Relaxed surfaces of FePd (C2/m)

Miller indices refer to the conventional cell with roughly a = 4.7 Å, b = 8.1 Å, c = 8.8 Å, beta = 100.2°. A slab's termination, or an adsorbate's site, needn't be the most stable one. Unless it was free, the lattice is the bulk crystal's, which may come from another functional.

A (001) slab (6 Fe and 6 Pd atoms, net moment 19.9 μB), relaxed in RPBE:
12
Lattice="4.7817 0 0 -2.3909 4.086 0 0 0 20.7958" pbc="T T F"
Pd 3.209 1.392 7.129
Pd 0.818 2.694 7.129
Fe 0.868 0 7.294
Pd 4.102 0 9.336
Fe 1.69 1.371 9.311
Fe -0.701 2.715 9.311
Pd 2.304 0 11.46
Fe -0.066 1.371 11.485
Fe 2.325 2.715 11.485
Fe 0.755 0 13.502
Pd 3.196 1.392 13.667
Pd 0.805 2.694 13.667

A (001) slab with O added as an adsorbate (18 Fe, 1 O and 18 Pd atoms, net moment 59.9 μB), relaxed in RPBE with the first 18 atoms held:
37
Lattice="0 8.172 0 -7.1726 4.086 0 0 0 20.7958" pbc="T T F"
Pd -1.573 1.392 5.879
Pd -3.963 2.694 5.879
Pd -3.963 5.478 5.879
Pd -6.354 6.78 5.879
Pd -1.573 6.78 5.879
Pd -6.354 9.564 5.879
Fe -6.304 4.086 6.044
Fe -1.522 4.086 6.044
Fe -3.913 8.172 6.044
Fe -0.701 2.715 8.061
Pd -3.071 4.086 8.086
Fe -5.483 5.457 8.061
Fe -0.701 5.457 8.061
Fe -3.092 6.801 8.061
Pd -5.462 8.172 8.086
Pd -0.68 8.172 8.086
Fe -3.092 9.543 8.061
Fe -5.483 10.887 8.061
Fe -0.06 1.374 10.244
Fe -2.451 2.711 10.225
Pd -4.872 4.086 10.191
Pd -0.087 4.086 10.198
Fe -2.451 5.461 10.225
Fe -4.838 6.799 10.209
Fe -0.06 6.798 10.244
Pd -2.451 8.172 10.221
Fe -4.838 9.545 10.209
Fe -1.645 4.086 12.234
Fe -4.056 8.172 12.216
Fe -6.373 4.086 12.331
Pd -3.975 2.699 12.378
Pd -3.975 5.473 12.378
Pd -6.347 6.796 12.392
Pd -6.347 9.548 12.392
Pd -1.61 1.431 12.504
Pd -1.61 6.741 12.504
O -0.409 8.172 13.621

A (001) slab with O added as an adsorbate (18 Fe, 1 O and 18 Pd atoms, net moment 60.2 μB), relaxed in RPBE with the first 18 atoms held:
37
Lattice="0 8.172 0 -7.1726 4.086 0 0 0 20.7958" pbc="T T F"
Pd -1.573 1.392 5.879
Pd -3.963 2.694 5.879
Pd -3.963 5.478 5.879
Pd -6.354 6.78 5.879
Pd -1.573 6.78 5.879
Pd -6.354 9.564 5.879
Fe -6.304 4.086 6.044
Fe -1.522 4.086 6.044
Fe -3.913 8.172 6.044
Fe -0.701 2.715 8.061
Pd -3.071 4.086 8.086
Fe -5.483 5.457 8.061
Fe -0.701 5.457 8.061
Fe -3.092 6.801 8.061
Pd -5.462 8.172 8.086
Pd -0.68 8.172 8.086
Fe -3.092 9.543 8.061
Fe -5.483 10.887 8.061
Fe -0.053 1.371 10.249
Fe -2.435 2.714 10.215
Pd -4.875 4.094 10.208
Pd -0.055 4.064 10.213
Fe -2.433 5.47 10.206
Fe -4.834 6.798 10.236
Fe -0.044 6.787 10.206
Pd -2.447 8.196 10.217
Fe -4.827 9.544 10.21
Fe -1.646 4.096 12.21
Fe -4.016 8.161 12.231
Pd -3.938 2.67 12.376
Fe -6.332 4.011 12.385
Pd -3.939 5.472 12.394
Pd -1.551 6.744 12.381
Pd -6.323 9.56 12.384
Pd -1.584 1.387 12.509
Pd -6.349 6.83 12.508
O -6.94 5.102 13.65

A (001) slab with O added as an adsorbate (18 Fe, 1 O and 18 Pd atoms, net moment 60 μB), relaxed in RPBE with the first 18 atoms held:
37
Lattice="0 8.172 0 -7.1726 4.086 0 0 0 20.7958" pbc="T T F"
Pd -1.573 1.392 5.879
Pd -3.963 2.694 5.879
Pd -3.963 5.478 5.879
Pd -6.354 6.78 5.879
Pd -1.573 6.78 5.879
Pd -6.354 9.564 5.879
Fe -6.304 4.086 6.044
Fe -1.522 4.086 6.044
Fe -3.913 8.172 6.044
Fe -0.701 2.715 8.061
Pd -3.071 4.086 8.086
Fe -5.483 5.457 8.061
Fe -0.701 5.457 8.061
Fe -3.092 6.801 8.061
Pd -5.462 8.172 8.086
Pd -0.68 8.172 8.086
Fe -3.092 9.543 8.061
Fe -5.483 10.887 8.061
Fe -0.052 1.385 10.206
Fe -2.454 2.711 10.233
Pd -4.866 4.086 10.226
Pd -0.072 4.086 10.191
Fe -2.454 5.461 10.233
Fe -4.821 6.796 10.241
Fe -0.052 6.787 10.206
Pd -2.464 8.172 10.179
Fe -4.821 9.548 10.241
Fe -1.601 4.086 12.222
Fe -4.006 8.172 12.231
Pd -1.581 1.385 12.373
Fe -6.466 4.086 12.381
Pd -6.376 6.798 12.393
Pd -1.581 6.787 12.373
Pd -6.376 9.546 12.393
Pd -3.937 2.666 12.511
Pd -3.937 5.506 12.511
O -5.157 4.084 13.595

A (001) slab (18 Fe and 18 Pd atoms, net moment 59.8 μB), relaxed in RPBE with the first 18 atoms held:
36
Lattice="0 8.172 0 -7.1726 4.086 0 0 0 20.7958" pbc="T T F"
Pd -1.573 1.392 5.879
Pd -3.963 2.694 5.879
Pd -3.963 5.478 5.879
Pd -6.354 6.78 5.879
Pd -1.573 6.78 5.879
Pd -6.354 9.564 5.879
Fe -6.304 4.086 6.044
Fe -1.522 4.086 6.044
Fe -3.913 8.172 6.044
Fe -0.701 2.715 8.061
Pd -3.071 4.086 8.086
Fe -5.483 5.457 8.061
Fe -0.701 5.457 8.061
Fe -3.092 6.801 8.061
Pd -5.462 8.172 8.086
Pd -0.68 8.172 8.086
Fe -3.092 9.543 8.061
Fe -5.483 10.887 8.061
Fe -0.06 1.371 10.23
Fe -2.451 2.715 10.23
Pd -4.861 4.086 10.206
Pd -0.08 4.086 10.206
Fe -2.451 5.457 10.23
Fe -4.842 6.801 10.231
Fe -0.06 6.801 10.23
Pd -2.472 8.172 10.205
Fe -4.842 9.543 10.231
Fe -6.41 4.086 12.244
Fe -1.629 4.086 12.243
Fe -4.021 8.172 12.243
Pd -1.579 1.391 12.413
Pd -3.969 2.694 12.416
Pd -3.969 5.478 12.416
Pd -6.36 6.78 12.416
Pd -1.579 6.781 12.413
Pd -6.36 9.564 12.416
